Relaxed crystal structures

Gd3SnO (Pm-3m), relaxed in r2SCAN:
{"group": "Pm-3m", "cell": {"a": 4.836}, "sites": [["Gd", "3c", 0, 0.5, 0.5], ["Sn", "1a", 0, 0, 0], ["O", "1b", 0.5, 0.5, 0.5]]}

Gd3SnN (Pm-3m), relaxed in r2SCAN:
{"group": "Pm-3m", "cell": {"a": 4.851}, "sites": [["Gd", "3c", 0, 0.5, 0.5], ["Sn", "1a", 0, 0, 0], ["N", "1b", 0.5, 0.5, 0.5]]}

Sr3InO (Pm-3m), relaxed in r2SCAN:
{"group": "Pm-3m", "cell": {"a": 5.205}, "sites": [["Sr", "3c", 0, 0.5, 0.5], ["In", "1a", 0, 0, 0], ["O", "1b", 0.5, 0.5, 0.5]]}

Gd3SnO (Pnma), relaxed in r2SCAN:
{"group": "Pnma", "cell": {"a": 6.789, "b": 10.015, "c": 6.777}, "sites": [["Gd", "4c", 0.5209, 0.25, 0.0417], ["Gd", "8d", 0.2899, 0.0164, 0.7056], ["Sn", "4c", 0.0388, 0.25, 0.9816], ["O", "4b", 0, 0, 0.5]]}

Lu3SnO (Pm-3m), relaxed in r2SCAN:
{"group": "Pm-3m", "cell": {"a": 4.64}, "sites": [["Lu", "3c", 0, 0.5, 0.5], ["Sn", "1a", 0, 0, 0], ["O", "1b", 0.5, 0.5, 0.5]]}
